Relaxed structures: Cr2NiB2

Films of Cr2NiB2 were cut with (010) or (100) faces. Each has the bulk's composition, and bare surfaces. Indices refer to the conventional cell of the ordered crystal (Immm). The in-plane lattice was held at the bulk's, and all atoms relaxed.

The (010) surface of Cr2NiB2 (Immm), 10.8 Å film, relaxed in r2SCAN:
25
Lattice="6.5836 0 0 0 3.0275 0 0 0 23.4078" pbc="T T F"
B 0 0 6.649
Ni 3.292 0 7.29
Cr 1.251 1.514 7.415
Cr 5.332 1.514 7.415
B 0 0 8.325
B 3.292 1.514 8.548
Cr 1.997 0 9.511
Cr 4.586 0 9.511
Ni 0 1.514 9.58
B 3.292 1.514 10.352
B 0 0 10.847
Ni 3.292 0 11.704
Cr 1.317 1.514 11.704
Cr 5.267 1.514 11.704
B 0 0 12.561
B 3.292 1.514 13.055
Ni 0 1.514 13.828
Cr 1.997 0 13.896
Cr 4.586 0 13.896
B 3.292 1.514 14.86
B 0 0 15.083
Cr 1.251 1.514 15.992
Cr 5.332 1.514 15.992
Ni 3.292 0 16.118
B 0 0 16.759

The (010) surface of Cr2NiB2 (Immm), 10.8 Å film, relaxed in PBEsol:
25
Lattice="6.5586 0 0 0 3.0236 0 0 0 23.4078" pbc="T T F"
B 0 0 6.66
Ni 3.279 0 7.297
Cr 1.25 1.512 7.429
Cr 5.309 1.512 7.429
B 0 0 8.333
B 3.279 1.512 8.561
Cr 1.992 0 9.518
Cr 4.567 0 9.518
Ni 0 1.512 9.583
B 3.279 1.512 10.361
B 0 0 10.846
Ni 3.279 0 11.704
Cr 1.311 1.512 11.704
Cr 5.248 1.512 11.704
B 0 0 12.561
B 3.279 1.512 13.047
Ni 0 1.512 13.825
Cr 1.992 0 13.89
Cr 4.567 0 13.89
B 3.279 1.512 14.847
B 0 0 15.075
Cr 1.25 1.512 15.979
Cr 5.309 1.512 15.979
Ni 3.279 0 16.111
B 0 0 16.748

The (100) surface of Cr2NiB2 (Immm), 10.6 Å film, relaxed in r2SCAN:
35
Lattice="4.3492 0 0 0 6.5836 0 0 0 22.0707" pbc="T T F"
Ni 0 0 6.437
B 0.894 3.292 6.569
B 3.455 3.292 6.569
Cr 2.175 1.392 6.65
Cr 2.175 5.191 6.65
B 1.301 0 7.952
B 3.048 0 7.952
Cr 0 1.966 7.96
Cr 0 4.617 7.96
Ni 2.175 3.292 8.097
Ni 0 0 9.487
Cr 2.175 1.281 9.54
B 0.852 3.292 9.535
B 3.497 3.292 9.535
Cr 2.175 5.303 9.54
B 1.294 0 11.035
B 3.055 0 11.035
Cr 0 1.976 11.035
Ni 2.175 3.292 11.035
Cr 0 4.608 11.035
Cr 2.175 1.281 12.531
B 0.852 3.292 12.535
B 3.497 3.292 12.535
Cr 2.175 5.303 12.531
Ni 0 0 12.584
Ni 2.175 3.292 13.974
B 1.301 0 14.119
B 3.048 0 14.119
Cr 0 1.966 14.111
Cr 0 4.617 14.111
Cr 2.175 1.392 15.421
Cr 2.175 5.191 15.421
B 0.894 3.292 15.501
B 3.455 3.292 15.501
Ni 0 0 15.634

The (100) surface of Cr2NiB2 (Immm), 10.6 Å film, relaxed in PBEsol:
35
Lattice="4.337 0 0 0 6.5586 0 0 0 22.0707" pbc="T T F"
Ni 0 0 6.437
B 0.895 3.279 6.573
B 3.442 3.279 6.573
Cr 2.169 1.381 6.653
Cr 2.169 5.178 6.653
B 1.29 0 7.96
B 3.047 0 7.96
Cr 0 1.962 7.972
Cr 0 4.596 7.972
Ni 2.169 3.279 8.096
Ni 0 0 9.493
Cr 2.169 1.277 9.535
B 0.852 3.279 9.539
B 3.485 3.279 9.539
Cr 2.169 5.282 9.535
B 1.291 0 11.035
B 3.046 0 11.035
Cr 0 1.968 11.035
Ni 2.169 3.279 11.035
Cr 0 4.591 11.035
Cr 2.169 1.277 12.536
B 0.852 3.279 12.532
B 3.485 3.279 12.532
Cr 2.169 5.282 12.536
Ni 0 0 12.578
Ni 2.169 3.279 13.975
B 1.29 0 14.111
B 3.047 0 14.111
Cr 0 1.962 14.099
Cr 0 4.596 14.099
Cr 2.169 1.381 15.417
Cr 2.169 5.178 15.417
B 0.895 3.279 15.497
B 3.442 3.279 15.497
Ni 0 0 15.633
